Relaxed surfaces of TeBiTlBaO6 (F-43m)

Miller indices refer to the conventional cell with roughly a = 8.5 Å. A slab's termination, or an adsorbate's site, needn't be the most stable one. Unless it was free, the lattice is the bulk crystal's, which may come from another functional.

A (110) slab (4 Ba, 4 Bi, 24 O, 4 Te and 4 Tl atoms), relaxed in r2SCAN+rVV10:
40
Lattice="5.9983 0 0 0 8.4829 0 0 0 27.5366" pbc="T T F"
O 1.46 0.117 8.236
O 4.538 0.117 8.236
Tl 2.999 1.927 8.412
Ba 2.999 6.654 9.314
Te 0 0.018 9.413
Bi 0 4.096 9.354
O 0 6.55 9.35
O 0 1.97 9.776
O 1.629 4.386 10.647
O 4.369 4.386 10.647
O 1.336 8.382 10.9
O 4.662 8.382 10.9
O 2.999 2.307 11.864
Te 2.999 4.214 12.088
O 2.999 6.142 12.161
Bi 2.999 0.072 12.302
Tl 0 6.387 12.261
Ba 0 2.015 12.444
O 1.632 4.11 13.417
O 4.367 4.11 13.417
O 1.367 8.352 14.119
O 4.631 8.352 14.119
Ba 2.999 6.256 15.093
Bi 0 4.313 15.235
Tl 2.999 2.146 15.276
O 0 1.9 15.375
Te 0 8.455 15.449
O 0 6.548 15.673
O 1.663 4.14 16.637
O 4.335 4.14 16.637
O 1.37 0.144 16.89
O 4.628 0.144 16.89
O 2.999 6.212 17.76
Te 2.999 4.259 18.123
O 2.999 2.309 18.186
Ba 0 2.412 18.222
Bi 2.999 8.338 18.183
Tl 0 6.168 19.125
O 1.539 4.358 19.301
O 4.46 4.358 19.301

A (111) slab (6 Ba, 6 Bi, 36 O, 6 Te and 6 Tl atoms), relaxed in r2SCAN+rVV10 with the first 22 atoms held:
60
Lattice="5.9983 0 0 0 10.3894 0 0 0 30.4928" pbc="T T F"
Bi 2.999 1.732 12.798
Bi 0 6.926 12.798
Tl 0 0 14.022
Tl 2.999 5.195 14.022
O 1.37 2.672 14.128
O 4.629 2.672 14.128
O 0 5.045 14.128
O 1.63 7.867 14.128
O 4.369 7.867 14.128
O 2.999 10.239 14.128
Te 0 3.463 15.246
Te 2.999 8.658 15.246
O 0 1.882 16.365
O 1.37 4.254 16.365
O 4.629 4.254 16.365
O 2.999 7.076 16.365
O 1.63 9.449 16.365
O 4.369 9.449 16.365
Ba 2.999 1.732 16.471
Ba 0 6.926 16.471
Bi 0 0 17.695
Bi 2.999 5.195 17.695
Bi 0 3.5 8.233
Tl 2.999 0.982 8.557
Tl 0 7.391 8.945
O 2.999 6.675 9.319
O 1.39 9.717 9.32
O 4.608 9.717 9.32
O 0 1.784 9.374
O 1.537 4.248 9.385
O 4.461 4.248 9.385
Te 0 0.057 10.382
Te 2.999 5.175 10.393
Ba 2.999 8.606 11.284
O 0 8.769 11.412
O 2.999 3.626 11.538
O 1.611 5.933 11.541
O 4.387 5.933 11.541
O 1.342 0.833 11.55
O 4.656 0.833 11.55
Ba 0 3.477 11.689
Tl 0 3.444 18.803
O 0 8.499 19.013
O 1.602 1.059 19.119
O 4.396 1.059 19.119
O 1.352 6.076 19.069
O 4.646 6.076 19.069
Tl 2.999 8.738 19.132
O 2.999 3.429 19.41
Te 0 6.938 20.162
Te 2.999 1.728 20.274
Ba 2.999 5.616 21.234
O 1.358 7.664 21.244
O 4.64 7.664 21.244
O 2.999 0.182 21.305
Ba 0 10.131 21.262
O 0 5.248 21.382
O 1.577 2.466 21.566
O 4.421 2.466 21.566
Bi 0 3.466 22.415

A (210) slab (6 Ba, 6 Bi, 36 O, 6 Te and 6 Tl atoms), relaxed in r2SCAN+rVV10 with the first 25 atoms held:
60
Lattice="8.4829 0 0 -4.2414 9.4842 0 0 0 27.0166" pbc="T T F"
O 4.241 2.927 11.529
O -1.937 7.587 11.694
Te 0 7.587 11.694
O 1.937 7.587 11.694
Bi 4.241 7.587 11.694
O 0 2.763 11.858
Tl -2.121 4.742 12.642
Ba 2.121 4.742 12.642
O 0 9.32 12.56
O 0 0.164 12.724
O 0 6.721 13.426
Te 0 1.897 13.59
O 1.937 1.897 13.59
Bi 4.241 1.897 13.59
O 6.546 1.897 13.59
O 4.241 6.557 13.755
O 0 3.629 14.457
Ba -2.121 8.536 14.539
Tl 2.121 8.536 14.539
O 4.241 3.958 14.621
O 0 1.031 15.323
O -2.305 5.69 15.487
Bi 0 5.69 15.487
O 2.305 5.69 15.487
Te 4.241 5.69 15.487
Te 4.205 9.476 8.023
Bi 4.257 0.157 8.055
O -2.32 9.118 8.098
O 4.279 4.795 8.244
O 6.38 0.112 8.272
Tl 2.228 6.337 8.659
Ba -2.191 6.532 9.048
O 4.193 1.986 9.055
O 0.033 1.459 9.231
O 4.068 8.057 9.305
O 6.213 3.731 9.85
Te 4.249 3.801 9.822
Bi 0.046 3.619 9.881
O -0.03 8.495 9.911
O 2.287 3.887 9.971
O -0.016 5.869 10.739
O 4.273 5.527 10.804
Tl 2.197 0.92 10.853
Ba 6.278 0.941 10.855
O 3.968 1.272 15.723
O 0.123 8.039 16.1
O 4.228 7.365 16.409
Ba 6.424 2.977 16.551
Tl 2.758 2.991 17.015
O 6.186 0.296 17.182
O 4.144 4.648 17.182
O -1.932 9.238 17.158
Te 4.287 0.079 17.326
Bi 0.329 0.42 17.356
O 0.828 2.449 17.575
O 0.002 5.386 17.586
Ba 2.083 6.873 18.044
O 4.096 1.737 18.256
Tl -1.746 6.74 18.553
O 0.137 8.412 18.798

A (100) slab (6 Ba, 6 Bi, 36 O, 6 Te and 6 Tl atoms), relaxed in r2SCAN+rVV10:
60
Lattice="8.4829 0 0 0 8.4829 0 0 0 28.5243" pbc="T T F"
Tl 6.362 2.121 8.227
O 4.462 4.42 8.231
O 8.262 8.304 8.231
Ba 6.362 6.362 8.357
Bi 4.048 0.069 10.103
O 8.29 1.927 10.104
O 4.434 2.314 10.104
Bi 0.193 4.173 10.103
O 6.322 4.249 10.121
Te 4.306 4.278 10.07
Te 8.418 8.447 10.07
O 6.402 8.475 10.121
O 4.356 6.253 10.234
O 8.368 6.471 10.234
O 2.382 4.338 10.271
O 1.859 8.386 10.271
O 8.356 0.048 12.019
O 4.368 4.193 12.019
Ba 6.362 2.121 12.133
Tl 2.121 2.121 12.171
Ba 2.121 6.362 12.159
Tl 6.362 6.362 12.152
O 4.165 0.034 12.261
O 0.076 4.208 12.261
O 0.084 6.158 14.242
O 4.158 6.567 14.242
O 2.259 0 14.262
Te 4.184 0 14.262
O 6.09 0 14.262
Bi 8.438 0 14.262
O 4.158 1.916 14.282
O 0.084 2.325 14.282
Te 0.057 4.241 14.262
O 1.982 4.241 14.262
Bi 4.287 4.241 14.262
O 6.634 4.241 14.262
O 0.076 4.275 16.264
O 4.165 8.449 16.264
Ba 2.121 2.121 16.366
Tl 6.362 2.121 16.373
Tl 2.121 6.362 16.353
Ba 6.362 6.362 16.391
O 4.368 4.29 16.505
O 8.356 8.435 16.505
O 1.859 0.097 18.254
O 8.368 2.012 18.291
O 4.356 2.23 18.291
O 2.382 4.145 18.254
O 6.402 0.008 18.404
O 6.322 4.234 18.404
Bi 0.193 4.31 18.421
O 4.434 6.169 18.42
O 8.29 6.556 18.42
Bi 4.048 8.414 18.421
Te 8.418 0.036 18.454
Te 4.306 4.205 18.454
Ba 6.362 2.121 20.168
O 8.262 0.179 20.293
O 4.462 4.063 20.293
Tl 6.362 6.362 20.297
